Tetragonal FeAu2Cu from first principles

This crystal was built from FePd2Cu (P4/mmm; itself a constructed crystal) by replacing Pd by Au.

Structure relaxed by r2SCAN in our DFT code. Relaxed separately: the hybrid HSE06 (our DFT code), PBEsol (our DFT code) and the machine-learned potential PET-OMat-S.

Computing times, on virtual CPUs of a shared AMD EPYC server
Method | k-points | One run
r2SCAN (our DFT code) | 14×14×5 | 78 s on 1 CPU
r2SCAN (VASP) | 14×14×5 | not given
PBEsol (our DFT code) | 14×14×5 | 42 s on 1 CPU
r2SCAN+rVV10 (our DFT code) | 14×14×5 | 62 s on 2 CPUs
TM (VASP) | 14×14×5 | not given
HSE06 (our DFT code) | 11×11×4 | 68 s on 6 CPUs
PET-OMat-S | n/a | 1.4 s on 1 CPU
PBEsol+DMFT (w2dynamics) | 20×20×8 | not given
One run is the wall time to compute the 4-atom cell from scratch, at fixed geometry with those k-points, plus any analysis of its bands, orbitals and charges, which differs between methods. DMFT's k-points and times are for primitive cells, which can have fewer atoms, and one run covers its bands and all the iterations of its loop.

A machine-learned potential finds that this structure, once disturbed, distorts and gains at least 14 meV per atom. r2SCAN tends to overstate a metal's moments. HSE06 tends to make a metal's bands too wide and its moments too large, so a GGA is often nearer to measurement. The density of states is a broadened average over interpolated bands, and can be 20% or more from the value at the Fermi level itself. Bulk FeAu2Cu was computed with parallel spins. At its relaxed geometry under PBEsol, the lower of two antiparallel starts ends within 15 meV per magnetic atom, so the true order is left open.

Tetragonal, P4/mmm (No. 123), with a = 2.841 Å, c = 7.346 Å
Fe 1a (0, 0, 0)
Cu 1b (0, 0, 1/2)
Au 2h (1/2, 1/2, 0.254)

At 0 K, r2SCAN finds no imaginary vibration at the zone centre, though PET-OMat-S finds it unstable, with imaginary vibration in a supercell of 64 atoms (down to 42i cm⁻¹). In r2SCAN it is unstable against its elements.

Property | Method and value
Formation energy (eV/atom) | r2SCAN gives 0.033, HSE06 gives −0.072, PBEsol gives 0.064, PET-OMat-S gives 0.047
Spin moment per atom (μB) | r2SCAN gives 0.80, HSE06 gives 0.83, PBEsol gives 0.73
Volume per atom (Å³) | r2SCAN gives 14.82, HSE06 gives 15.33, PBEsol gives 14.32, PET-OMat-S gives 15.06
Bulk modulus (GPa) | HSE06 gives 131, PBEsol gives 173, PET-OMat-S gives 134
Density of states at E_F (states/eV per atom) | r2SCAN gives 0.51, HSE06 gives 0.31, PBEsol gives 0.65
Shear modulus (GPa) | PBEsol gives 42, PET-OMat-S gives 34

It has no band gap in r2SCAN. It has none in HSE06 either. Dynamical mean-field theory (PBEsol+DMFT in w2dynamics; U = 6.6 eV and J = 0.82 eV on Fe d) describes the paramagnet at 600 K. Such results depend on U and J. The paramagnet is a metal whose carriers scatter strongly off the large moments of Fe, so no mass enhancement is given. It has unscreened d moments of up to 2.7 μB.